Relaxed structures from a DFT study of the reaction O-H* + BMe3 → O-BMe2* + CH4 (first ligand exchange) on α-cristobalite SiO2(101) with 4.9 single silanols per nm²

They can include metastable forms, forms that only their symmetry keeps from distorting, and reference structures, such as a clean host or a free molecule. Many lattices were held, and may come from another functional. Learned potentials proposed many of the starting structures, and made any amorphous part.

A slab (1 B, 3 C, 25 H, 64 O and 32 Si atoms), relaxed in r2SCAN+rVV10 with the first 40 atoms held:
125
Lattice="12.8567 0 0 -2.0524 12.6918 0 0 0 25" pbc="T T F"
H 7.08 2.814 6
H 3.353 5.987 6
H -0.375 9.16 6
H 8.755 12.333 6
H 1.73 0.184 6.474
H 10.859 3.357 6.474
H 7.132 6.53 6.474
H 3.405 9.703 6.474
O 5.86 1.102 7.332
O 2.133 4.275 7.332
O 11.262 7.448 7.332
O 7.535 10.621 7.332
Si 6.589 2.542 7.355
Si 2.862 5.715 7.355
Si -0.866 8.888 7.355
Si 8.264 12.061 7.355
Si 2.254 0.294 7.843
O 9.266 0.518 7.774
Si 11.383 3.467 7.843
O 5.539 3.691 7.774
Si 7.656 6.64 7.843
O 1.812 6.864 7.774
Si 3.929 9.813 7.843
O 10.942 10.037 7.774
O 0 2.816 7.898
O 9.129 5.989 7.898
O 5.402 9.162 7.898
O 1.675 12.335 7.898
Si 5.232 0.017 8.345
O 2.383 1.84 8.29
Si 1.505 3.19 8.345
O 11.512 5.013 8.29
Si 10.634 6.363 8.345
O 7.785 8.186 8.29
Si 6.907 9.536 8.345
O 4.058 11.358 8.29
O 7.806 2.577 8.414
O 4.078 5.75 8.414
O 0.351 8.923 8.414
O 9.48 12.096 8.414
Si 9.105 1.719 8.855
O 10.409 2.674 8.867
Si 5.378 4.892 8.855
O 6.681 5.848 8.866
Si 1.651 8.065 8.853
O 2.954 9.021 8.867
Si 10.781 11.239 8.854
O -0.773 12.194 8.866
O 5.25 0.667 9.82
O 1.522 3.83 9.825
O 10.652 7.002 9.825
O 6.926 10.177 9.824
O 8.906 1.147 10.354
O 5.186 4.323 10.356
O 1.455 7.488 10.351
O 10.587 10.675 10.356
O 0.054 2.171 11.238
O 9.188 5.341 11.241
O 5.461 8.513 11.234
O 1.738 11.688 11.219
Si 4.569 0.42 11.256
Si 0.842 3.588 11.263
Si 9.973 6.76 11.264
Si 6.246 9.932 11.262
O 3.546 1.623 11.591
O -0.178 4.798 11.588
O 8.957 7.972 11.592
O 5.224 11.139 11.59
Si 9.371 1.354 11.894
Si 5.647 4.532 11.896
Si 1.921 7.697 11.889
Si 11.051 10.886 11.895
O 10.845 0.748 12.138
O 3.394 7.096 12.143
O -0.331 10.284 12.145
O 7.12 3.928 12.153
O 9.487 2.919 12.276
O 5.765 6.098 12.279
O 2.035 9.265 12.262
O -1.691 12.45 12.283
O 5.728 0.442 12.384
Si 12.388 1.139 12.383
O 1.999 3.612 12.393
Si 8.668 4.306 12.386
O 11.131 6.785 12.395
Si 4.939 7.481 12.381
O 7.403 9.955 12.394
Si 1.22 10.653 12.361
Si 3.319 2.743 12.746
Si -0.406 5.914 12.744
Si 8.727 9.091 12.744
Si 4.99 12.26 12.739
O 8.319 0.558 12.835
O 4.589 3.742 12.832
O 0.869 6.906 12.831
O 9.996 10.092 12.832
O -0.254 1.84 13.839
O 8.905 4.999 13.843
O 5.163 8.183 13.836
O 1.478 11.358 13.814
H 2.392 11.32 14.142
O 4.61 11.535 14.148
H 0.628 1.743 14.227
O 2.974 2.018 14.161
H 9.814 4.957 14.177
O -0.757 5.181 14.156
H 6.065 8.136 14.183
O 8.382 8.369 14.162
H 3.323 1.132 14.316
H -0.391 4.3 14.302
H 8.769 7.501 14.326
H 4.984 10.663 14.327
H -1.12 9.433 14.827
H 0.454 8.612 15.001
H -1.13 12.071 15.213
C -0.252 9.298 15.48
B 0.404 10.637 15.984
C -0.478 11.937 16.083
H 2.133 0.169 16.264
H 2.469 9.784 16.301
H -0.615 8.767 16.373
H 2.37 11.534 16.639
C 1.82 10.587 16.668
H -1.16 11.817 16.939
H 1.655 10.377 17.736

A slab (1 B, 3 C, 25 H, 64 O and 32 Si atoms), relaxed in r2SCAN+rVV10 with the first 40 atoms held:
125
Lattice="12.8567 0 0 -2.0524 12.6918 0 0 0 25" pbc="T T F"
H 7.08 2.814 6
H 3.353 5.987 6
H -0.375 9.16 6
H 8.755 12.333 6
H 1.73 0.184 6.474
H 10.859 3.357 6.474
H 7.132 6.53 6.474
H 3.405 9.703 6.474
O 5.86 1.102 7.332
O 2.133 4.275 7.332
O 11.262 7.448 7.332
O 7.535 10.621 7.332
Si 6.589 2.542 7.355
Si 2.862 5.715 7.355
Si -0.866 8.888 7.355
Si 8.264 12.061 7.355
Si 2.254 0.294 7.843
O 9.266 0.518 7.774
Si 11.383 3.467 7.843
O 5.539 3.691 7.774
Si 7.656 6.64 7.843
O 1.812 6.864 7.774
Si 3.929 9.813 7.843
O 10.942 10.037 7.774
O 0 2.816 7.898
O 9.129 5.989 7.898
O 5.402 9.162 7.898
O 1.675 12.335 7.898
Si 5.232 0.017 8.345
O 2.383 1.84 8.29
Si 1.505 3.19 8.345
O 11.512 5.013 8.29
Si 10.634 6.363 8.345
O 7.785 8.186 8.29
Si 6.907 9.536 8.345
O 4.058 11.358 8.29
O 7.806 2.577 8.414
O 4.078 5.75 8.414
O 0.351 8.923 8.414
O 9.48 12.096 8.414
Si 10.775 11.238 8.847
Si 9.109 1.72 8.854
O 10.41 2.677 8.865
Si 5.379 4.893 8.854
O 6.681 5.848 8.866
Si 1.65 8.065 8.855
O 2.953 9.02 8.867
O -0.772 12.187 8.869
O 5.25 0.623 9.844
O 1.533 3.831 9.823
O 10.673 7.011 9.82
O 6.923 10.179 9.824
O 10.516 10.665 10.334
O 8.939 1.15 10.355
O 5.192 4.318 10.353
O 1.451 7.501 10.359
O 0.136 2.111 11.233
O 9.22 5.321 11.202
O 5.472 8.507 11.229
Si 4.62 0.379 11.309
Si 0.877 3.552 11.265
Si 9.997 6.742 11.253
Si 6.26 9.924 11.269
O 1.769 11.658 11.304
O 3.604 1.593 11.646
O -0.17 4.734 11.61
O 8.967 7.935 11.591
O 5.249 11.129 11.626
Si 9.424 1.362 11.888
Si 5.681 4.529 11.885
Si 1.926 7.675 11.898
Si 11.039 10.825 11.853
O -0.348 10.171 11.973
O 10.897 0.749 12.134
O 7.156 3.92 12.121
O 3.406 7.075 12.116
O 9.543 2.929 12.269
O 5.791 6.095 12.265
O 2.019 9.23 12.338
O -1.657 12.376 12.281
O 5.781 0.395 12.432
Si 12.451 1.087 12.378
O 2.043 3.595 12.385
Si 8.702 4.301 12.359
O 11.155 6.751 12.384
Si 4.948 7.469 12.367
O 7.429 9.924 12.387
Si 1.16 10.597 12.362
Si -0.394 5.87 12.745
Si 8.738 9.049 12.746
O 8.37 0.593 12.833
Si 3.367 2.745 12.76
O 4.64 3.739 12.839
O 0.887 6.855 12.833
O 10.016 10.041 12.832
Si 5.075 12.251 12.792
O -0.159 1.777 13.836
O 8.923 5.021 13.808
O 5.13 8.161 13.828
O 1.259 11.304 13.823
H 0.759 1.77 14.147
O 2.991 2.083 14.201
H 9.824 4.968 14.16
O -0.757 5.159 14.166
H 6.035 8.215 14.168
O 8.405 8.317 14.161
H -0.392 4.281 14.328
H 8.704 7.404 14.266
H 4.671 10.646 14.294
O 4.958 11.566 14.251
H 3.528 1.351 14.524
H -0.048 8.957 14.554
H -1.271 10.111 15.049
B 0.714 11.015 15.059
C -0.239 9.785 15.245
H 2.846 9.146 15.302
H 2.015 12.501 16.091
H 2.336 0.165 16.151
C 1.024 12.046 16.2
C 3.215 9.242 16.324
H -0.232 9.398 16.266
H 3.846 10.126 16.412
H 3.794 8.352 16.568
H 2.375 9.334 17.012
H 0.946 11.628 17.206

A slab (1 B, 3 C, 25 H, 64 O and 32 Si atoms), relaxed in r2SCAN+rVV10 with the first 40 atoms held:
125
Lattice="12.8567 0 0 -2.0524 12.6918 0 0 0 25" pbc="T T F"
H 7.08 2.814 6
H 3.353 5.987 6
H -0.375 9.16 6
H 8.755 12.333 6
H 1.73 0.184 6.474
H 10.859 3.357 6.474
H 7.132 6.53 6.474
H 3.405 9.703 6.474
O 5.86 1.102 7.332
O 2.133 4.275 7.332
O 11.262 7.448 7.332
O 7.535 10.621 7.332
Si 6.589 2.542 7.355
Si 2.862 5.715 7.355
Si -0.866 8.888 7.355
Si 8.264 12.061 7.355
Si 2.254 0.295 7.843
O 9.267 0.518 7.774
Si 11.383 3.467 7.843
O 5.539 3.691 7.774
Si 7.656 6.64 7.843
O 1.812 6.864 7.774
Si 3.929 9.813 7.843
O 10.941 10.037 7.774
O 0 2.816 7.898
O 9.129 5.989 7.898
O 5.402 9.162 7.898
O 1.675 12.335 7.898
Si 5.232 0.017 8.345
O 2.383 1.84 8.29
Si 1.505 3.19 8.345
O 11.512 5.013 8.29
Si 10.634 6.363 8.345
O 7.785 8.186 8.29
Si 6.907 9.536 8.345
O 4.058 11.358 8.29
O 7.806 2.577 8.414
O 4.078 5.75 8.414
O 0.351 8.923 8.414
O 9.481 12.096 8.414
Si 9.106 1.72 8.852
O 10.408 2.676 8.864
Si 5.378 4.891 8.855
O 6.68 5.848 8.865
Si 1.651 8.065 8.855
O 2.954 9.021 8.865
Si 10.78 11.238 8.854
O -0.774 12.194 8.865
O 5.245 0.659 9.823
O 1.525 3.836 9.821
O 10.65 7.003 9.824
O 6.919 10.176 9.825
O 8.917 1.147 10.35
O 5.187 4.312 10.351
O 1.459 7.498 10.356
O 10.582 10.666 10.352
O 0.064 2.171 11.228
O 9.178 5.347 11.237
O 5.455 8.516 11.241
O 1.731 11.688 11.241
Si 4.565 0.415 11.261
Si 0.843 3.592 11.258
Si 9.968 6.763 11.262
Si 6.241 9.933 11.265
O 3.547 1.625 11.591
O -0.178 4.8 11.583
O 8.954 7.977 11.588
O 5.222 11.142 11.598
Si 9.388 1.362 11.886
Si 5.65 4.524 11.891
Si 1.921 7.705 11.897
Si 11.051 10.876 11.889
O 10.859 0.756 12.141
O 3.393 7.097 12.149
O -0.335 10.263 12.134
O 7.122 3.919 12.15
O 9.499 2.928 12.266
O 5.766 6.092 12.259
O 2.036 9.27 12.284
O -1.681 12.443 12.264
O 5.73 0.443 12.385
Si 12.406 1.136 12.375
O 2 3.618 12.39
Si 8.667 4.308 12.381
O 11.126 6.783 12.393
Si 4.941 7.474 12.382
O 7.4 9.959 12.395
Si 1.208 10.652 12.384
Si 3.318 2.746 12.741
Si -0.408 5.915 12.74
Si 8.723 9.094 12.743
Si 5.002 12.278 12.734
O 8.335 0.566 12.823
O 4.592 3.738 12.832
O 0.863 6.911 12.832
O 9.994 10.091 12.832
O -0.217 1.834 13.83
O 8.902 4.998 13.84
O 5.182 8.151 13.845
O 1.414 11.355 13.84
H 0.689 1.786 14.17
O 2.956 2.021 14.155
H 9.811 4.957 14.174
O -0.763 5.183 14.151
H 6.091 8.107 14.175
O 8.371 8.365 14.156
H 2.296 11.291 14.231
O 4.654 11.574 14.165
H 3.347 1.155 14.326
H -0.384 4.31 14.311
H 8.761 7.498 14.324
H 5.108 10.755 14.394
H 5.787 1.879 14.754
H 7.54 2.066 14.992
C 6.601 1.788 15.48
H 6.772 12.687 16.065
H 4.385 0.108 16.239
H 6.397 2.566 16.231
B 6.633 0.42 16.254
H 3.253 11.382 16.803
C 3.235 12.476 16.767
C 5.952 12.551 16.777
H 5.928 11.508 17.107
H 8.28 0.455 17.66
H 5.157 0.105 17.812

A slab (1 B, 3 C, 25 H, 64 O and 32 Si atoms), relaxed in r2SCAN+rVV10 with the first 40 atoms held:
125
Lattice="12.8567 0 0 -2.0524 12.6918 0 0 0 25" pbc="T T F"
H 7.08 2.814 6
H 3.353 5.987 6
H -0.375 9.16 6
H 8.755 12.333 6
H 1.73 0.184 6.474
H 10.859 3.357 6.474
H 7.132 6.53 6.474
H 3.405 9.703 6.474
O 5.86 1.102 7.332
O 2.133 4.275 7.332
O 11.262 7.448 7.332
O 7.535 10.621 7.332
Si 6.589 2.542 7.355
Si 2.862 5.715 7.355
Si -0.866 8.888 7.355
Si 8.264 12.061 7.355
Si 2.254 0.295 7.843
O 9.267 0.518 7.774
Si 11.383 3.467 7.843
O 5.539 3.691 7.774
Si 7.656 6.64 7.843
O 1.812 6.864 7.774
Si 3.929 9.813 7.843
O 10.941 10.037 7.774
O 0 2.816 7.898
O 9.129 5.989 7.898
O 5.402 9.162 7.898
O 1.675 12.335 7.898
Si 5.232 0.017 8.345
O 2.383 1.84 8.29
Si 1.505 3.19 8.345
O 11.512 5.013 8.29
Si 10.634 6.363 8.345
O 7.785 8.186 8.29
Si 6.907 9.536 8.345
O 4.058 11.358 8.29
O 7.806 2.577 8.414
O 4.078 5.75 8.414
O 0.351 8.923 8.414
O 9.481 12.096 8.414
Si 9.101 1.718 8.851
O 10.408 2.669 8.866
Si 5.38 4.893 8.853
O 6.681 5.85 8.863
Si 1.652 8.066 8.855
O 2.954 9.021 8.865
Si 10.779 11.239 8.851
O -0.773 12.193 8.867
O 5.256 0.665 9.82
O 1.526 3.796 9.842
O 10.661 7.003 9.825
O 6.937 10.183 9.82
O 8.861 1.142 10.34
O 10.578 10.663 10.348
O 5.201 4.323 10.352
O 1.463 7.507 10.362
O 9.238 5.309 11.237
O 5.477 8.506 11.213
O 1.741 11.689 11.217
Si 4.581 0.417 11.258
O 0.031 2.191 11.302
Si 0.874 3.576 11.3
Si 9.998 6.741 11.268
Si 6.259 9.925 11.255
O 3.564 1.62 11.599
O -0.116 4.814 11.614
O 8.964 7.937 11.603
O 5.233 11.124 11.589
Si 9.363 1.32 11.868
Si 5.676 4.536 11.888
Si 1.94 7.717 11.898
Si 11.048 10.868 11.882
O 10.831 0.673 12.029
O 7.15 3.928 12.134
O 3.414 7.111 12.14
O -0.329 10.27 12.118
O 9.509 2.88 12.269
O 5.794 6.104 12.265
O 2.052 9.285 12.284
O -1.701 12.43 12.284
O 5.738 0.419 12.387
Si 12.348 1.105 12.374
O 2.031 3.572 12.43
Si 8.703 4.276 12.377
O 11.158 6.781 12.395
Si 4.963 7.482 12.368
O 7.417 9.936 12.386
Si 1.213 10.659 12.356
Si 8.734 9.067 12.743
Si 4.998 12.238 12.745
O 8.327 0.537 12.836
Si 3.374 2.728 12.777
O 4.617 3.763 12.826
Si -0.371 5.93 12.76
O 10.007 10.066 12.83
O 0.892 6.937 12.851
O 12.499 1.788 13.843
O 8.943 4.965 13.835
O 5.197 8.192 13.819
O 1.414 11.383 13.814
H 3.241 1.035 14.221
O 3.213 2 14.213
H 9.849 4.918 14.173
O -0.728 5.211 14.177
H 6.1 8.132 14.167
O 8.386 8.357 14.168
H 2.317 11.362 14.169
O 4.636 11.502 14.152
H 8.772 7.49 14.339
H 4.978 10.61 14.289
H -0.268 4.391 14.389
H -0.074 1.216 14.566
H -0.951 9.223 14.63
H -1.69 11.742 14.855
H 0.622 8.697 15.285
C -0.261 9.316 15.473
H 1.46 0.237 15.65
C -1.022 11.921 15.703
B 0.068 10.794 15.891
H -0.77 8.854 16.335
H 2.159 10.41 16.641
H -1.654 11.902 16.604
H 1.682 12.127 16.734
C 1.319 11.095 16.794
H 1.001 10.952 17.838

A slab (1 B, 3 C, 25 H, 64 O and 32 Si atoms), relaxed in r2SCAN+rVV10 with the first 40 atoms held:
125
Lattice="12.8567 0 0 -2.0524 12.6918 0 0 0 25" pbc="T T F"
H 7.08 2.814 6
H 3.353 5.987 6
H -0.375 9.16 6
H 8.755 12.333 6
H 1.73 0.184 6.474
H 10.859 3.357 6.474
H 7.132 6.53 6.474
H 3.405 9.703 6.474
O 5.86 1.102 7.332
O 2.133 4.275 7.332
O 11.262 7.448 7.332
O 7.535 10.621 7.332
Si 6.589 2.542 7.355
Si 2.862 5.715 7.355
Si -0.866 8.888 7.355
Si 8.264 12.061 7.355
Si 2.254 0.295 7.843
O 9.267 0.518 7.774
Si 11.383 3.467 7.843
O 5.539 3.691 7.774
Si 7.656 6.64 7.843
O 1.812 6.864 7.774
Si 3.929 9.813 7.843
O 10.941 10.037 7.774
O 0 2.816 7.898
O 9.129 5.989 7.898
O 5.402 9.162 7.898
O 1.675 12.335 7.898
Si 5.232 0.017 8.345
O 2.383 1.84 8.29
Si 1.505 3.19 8.345
O 11.512 5.013 8.29
Si 10.634 6.363 8.345
O 7.785 8.186 8.29
Si 6.907 9.536 8.345
O 4.058 11.358 8.29
O 7.806 2.577 8.414
O 4.078 5.75 8.414
O 0.351 8.923 8.414
O 9.481 12.096 8.414
Si 1.646 8.064 8.845
Si 9.106 1.719 8.855
O 10.408 2.675 8.864
Si 5.377 4.893 8.856
O 6.681 5.847 8.865
O 2.954 9.015 8.869
Si 10.783 11.24 8.852
O -0.772 12.196 8.864
O 5.258 0.657 9.826
O 1.537 3.841 9.818
O 10.647 7.004 9.825
O 6.937 10.144 9.84
O 1.398 7.464 10.323
O 8.919 1.15 10.357
O 5.176 4.338 10.361
O 10.611 10.671 10.353
O 0.086 2.151 11.2
O 9.206 5.337 11.246
O 1.8 11.649 11.245
Si 4.606 0.391 11.273
Si 0.86 3.573 11.251
Si 9.989 6.757 11.275
O 5.498 8.491 11.295
Si 6.298 9.902 11.3
O 3.569 1.578 11.625
O -0.173 4.762 11.593
O 8.978 7.963 11.63
O 5.282 11.12 11.618
Si 1.913 7.641 11.842
Si 9.404 1.358 11.891
Si 5.652 4.522 11.9
Si 11.095 10.887 11.885
O 3.382 6.993 12.003
O 10.88 0.753 12.125
O 7.128 3.913 12.113
O -0.291 10.267 12.126
O 2.066 9.201 12.228
O 9.507 2.923 12.278
O 5.75 6.076 12.338
O -1.637 12.453 12.265
O 5.771 0.417 12.396
Si 12.427 1.132 12.36
O 2.02 3.588 12.379
Si 8.669 4.301 12.379
O 11.164 6.764 12.388
Si 4.889 7.444 12.367
O 7.449 9.913 12.433
Si 1.265 10.596 12.362
Si -0.393 5.879 12.749
O 8.362 0.561 12.841
Si 3.333 2.722 12.751
O 4.612 3.707 12.837
O 0.894 6.862 12.827
Si 8.802 9.086 12.795
O 10.037 10.127 12.83
Si 5.045 12.251 12.754
O -0.203 1.852 13.808
O 8.834 4.991 13.844
O 4.987 8.2 13.808
O 1.524 11.237 13.844
H 2.454 11.272 14.119
H 0.698 1.795 14.161
O 2.955 2.035 14.18
H 9.735 5.058 14.191
O -0.723 5.155 14.167
O 4.684 11.538 14.176
H -0.434 4.239 14.274
H 8.361 7.514 14.317
O 8.704 8.411 14.259
H 3.404 1.22 14.43
H -0.397 8.632 14.449
H 5.142 10.711 14.372
H 4.403 7.91 14.517
H 2.176 8.147 14.883
H -1.232 9.943 15.313
C -0.446 9.187 15.391
C 2.227 8.829 15.738
H 3.156 9.411 15.707
B 0.934 9.724 15.906
H -0.796 8.458 16.138
H 2.293 8.2 16.638
H 0.248 11.741 16.599
C 0.996 10.982 16.843
H 1.982 11.453 16.906
H 0.758 10.64 17.862

A slab (1 B, 3 C, 25 H, 64 O and 32 Si atoms), relaxed in r2SCAN+rVV10 with the first 40 atoms held:
125
Lattice="12.8567 0 0 -2.0524 12.6918 0 0 0 25" pbc="T T F"
H 7.08 2.814 6
H 3.353 5.987 6
H -0.375 9.16 6
H 8.755 12.333 6
H 1.73 0.184 6.474
H 10.859 3.357 6.474
H 7.132 6.53 6.474
H 3.405 9.703 6.474
O 5.86 1.102 7.332
O 2.133 4.275 7.332
O 11.262 7.448 7.332
O 7.535 10.621 7.332
Si 6.589 2.542 7.355
Si 2.862 5.715 7.355
Si -0.866 8.888 7.355
Si 8.264 12.061 7.355
Si 2.254 0.294 7.843
O 9.266 0.518 7.774
Si 11.383 3.467 7.843
O 5.539 3.691 7.774
Si 7.656 6.64 7.843
O 1.812 6.864 7.774
Si 3.929 9.813 7.843
O 10.942 10.037 7.774
O 0 2.816 7.898
O 9.129 5.989 7.898
O 5.402 9.162 7.898
O 1.675 12.335 7.898
Si 5.232 0.017 8.345
O 2.383 1.84 8.29
Si 1.505 3.19 8.345
O 11.512 5.013 8.29
Si 10.634 6.363 8.345
O 7.785 8.186 8.29
Si 6.907 9.536 8.345
O 4.058 11.358 8.29
O 7.806 2.577 8.414
O 4.078 5.75 8.414
O 0.351 8.923 8.414
O 9.48 12.096 8.414
Si 5.382 4.894 8.849
Si 9.102 1.718 8.851
O 10.409 2.67 8.867
O 6.681 5.853 8.865
Si 1.652 8.064 8.852
O 2.953 9.023 8.866
Si 10.78 11.239 8.853
O -0.774 12.194 8.867
O 5.239 0.658 9.828
O 1.527 3.806 9.838
O 10.659 7.01 9.823
O 6.936 10.191 9.818
O 8.866 1.14 10.34
O 5.213 4.319 10.348
O 1.469 7.47 10.344
O 10.586 10.662 10.35
O 5.449 8.545 11.213
Si 4.571 0.453 11.28
O 0.027 2.206 11.295
Si 0.858 3.596 11.29
O 9.233 5.338 11.251
Si 9.996 6.766 11.27
Si 6.249 9.952 11.251
O 1.714 11.738 11.279
O 3.587 1.684 11.619
O -0.132 4.836 11.595
O 8.968 7.968 11.602
O 5.236 11.165 11.58
Si 9.375 1.334 11.865
Si 5.698 4.565 11.874
Si 1.948 7.708 11.875
Si 11.056 10.878 11.885
O 10.839 0.684 12.035
O 7.16 3.942 12.15
O 3.419 7.1 12.14
O -0.331 10.263 12.134
O 9.524 2.897 12.246
O 5.823 6.137 12.219
O 2.065 9.285 12.196
O -1.686 12.444 12.266
O 5.741 0.458 12.402
Si 12.36 1.113 12.373
O 2.01 3.61 12.427
Si 8.716 4.288 12.384
O 11.158 6.809 12.396
Si 4.965 7.497 12.358
O 7.404 9.957 12.386
Si 1.215 10.645 12.372
Si -0.372 5.949 12.749
Si 8.728 9.097 12.741
Si 5.003 12.271 12.742
O 8.333 0.567 12.841
Si 3.369 2.806 12.777
O 4.628 3.822 12.827
O 0.896 6.949 12.842
O 9.999 10.095 12.833
O 12.511 1.788 13.845
O 5.204 8.181 13.82
O 8.964 4.948 13.852
O 1.434 11.244 13.871
O 3.129 2.142 14.236
H 9.879 4.922 14.168
O -0.728 5.221 14.163
H 6.114 8.137 14.151
O 8.368 8.391 14.165
H 2.348 11.278 14.19
O 4.643 11.533 14.151
H 5.021 10.66 14.308
H -0.273 4.396 14.367
H 8.816 7.566 14.384
H 0.073 1.247 14.526
H 3.855 1.649 14.626
H -0.919 9.254 14.637
H -1.803 11.728 15.012
H 1.627 0.165 15.242
H 0.505 8.641 15.518
C -0.337 9.339 15.56
C -0.964 11.997 15.661
B 0.052 10.815 15.927
H -1.001 8.98 16.362
H 2.151 10.431 16.637
H -1.376 12.33 16.624
C 1.307 11.1 16.833
H 1.659 12.136 16.806
H 1.013 10.907 17.876

A slab (1 B, 2 C, 21 H, 64 O and 32 Si atoms), relaxed in r2SCAN+rVV10 with the first 40 atoms held:
120
Lattice="12.8567 0 0 -2.0524 12.6918 0 0 0 25" pbc="T T F"
H 7.08 2.814 6
H 3.353 5.987 6
H -0.375 9.16 6
H 8.755 12.333 6
H 1.73 0.184 6.474
H 10.859 3.357 6.474
H 7.132 6.53 6.474
H 3.405 9.703 6.474
O 5.86 1.102 7.332
O 2.133 4.275 7.332
O 11.262 7.448 7.332
O 7.535 10.621 7.332
Si 6.589 2.542 7.355
Si 2.862 5.715 7.355
Si -0.866 8.888 7.355
Si 8.264 12.061 7.355
Si 2.254 0.295 7.843
O 9.267 0.518 7.774
Si 11.383 3.467 7.843
O 5.539 3.691 7.774
Si 7.656 6.64 7.843
O 1.812 6.864 7.774
Si 3.929 9.813 7.843
O 10.941 10.037 7.774
O 0 2.816 7.898
O 9.129 5.989 7.898
O 5.402 9.162 7.898
O 1.675 12.335 7.898
Si 5.232 0.017 8.345
O 2.383 1.84 8.29
Si 1.505 3.19 8.345
O 11.512 5.013 8.29
Si 10.634 6.363 8.345
O 7.785 8.186 8.29
Si 6.907 9.536 8.345
O 4.058 11.358 8.29
O 7.806 2.577 8.414
O 4.078 5.75 8.414
O 0.351 8.923 8.414
O 9.481 12.096 8.414
Si 9.108 1.72 8.853
O 10.409 2.677 8.865
Si 5.379 4.893 8.854
O 6.682 5.848 8.865
Si 1.651 8.065 8.853
O 2.953 9.021 8.866
Si 10.777 11.238 8.851
O -0.773 12.19 8.867
O 5.243 0.634 9.84
O 1.525 3.833 9.822
O 10.663 7.01 9.821
O 6.932 10.178 9.822
O 10.547 10.661 10.342
O 8.927 1.151 10.354
O 5.188 4.329 10.357
O 1.459 7.487 10.351
O 0.089 2.148 11.235
O 9.195 5.339 11.215
O 5.449 8.523 11.222
Si 4.587 0.405 11.297
Si 0.853 3.577 11.261
Si 9.978 6.757 11.253
Si 6.247 9.935 11.257
O 1.713 11.697 11.279
O 3.59 1.633 11.632
O -0.178 4.776 11.594
O 8.953 7.96 11.582
O 5.238 11.15 11.584
Si 9.394 1.367 11.892
Si 5.662 4.548 11.892
Si 1.918 7.697 11.89
Si 11.033 10.849 11.875
O 10.867 0.76 12.149
O 7.133 3.938 12.143
O 3.393 7.098 12.149
O -0.358 10.208 12.069
O 9.51 2.935 12.268
O 5.777 6.116 12.27
O 2.024 9.263 12.273
O -1.684 12.41 12.267
O 5.746 0.405 12.426
Si 12.42 1.115 12.38
O 2.015 3.618 12.385
Si 8.681 4.314 12.37
O 11.132 6.772 12.389
Si 4.939 7.491 12.372
O 7.401 9.939 12.392
Si 1.17 10.629 12.371
Si -0.406 5.902 12.739
Si 8.719 9.069 12.742
O 8.333 0.591 12.827
Si 3.341 2.771 12.759
O 4.611 3.769 12.844
O 0.866 6.899 12.829
O 9.99 10.067 12.836
Si 5.035 12.25 12.763
O -0.186 1.803 13.837
O 8.914 5.025 13.82
O 5.163 8.202 13.826
O 1.343 11.338 13.817
O 8.371 8.325 14.149
H 0.729 1.775 14.156
O 2.961 2.102 14.193
H 9.819 4.974 14.163
O -0.758 5.183 14.158
H 6.069 8.166 14.169
H 4.987 10.558 14.221
O 4.833 11.511 14.191
H -0.376 4.312 14.323
H 8.701 7.425 14.266
H 3.498 1.377 14.533
H 1.224 8.811 14.986
B 1.757 10.988 15.087
H 2.933 9.149 15.178
C 1.931 9.483 15.484
H 4.791 0.2 15.612
C 2.025 12.189 16.062
H 3.146 0.047 16.255
H 1.871 9.324 16.563
H 2.432 11.896 17.031
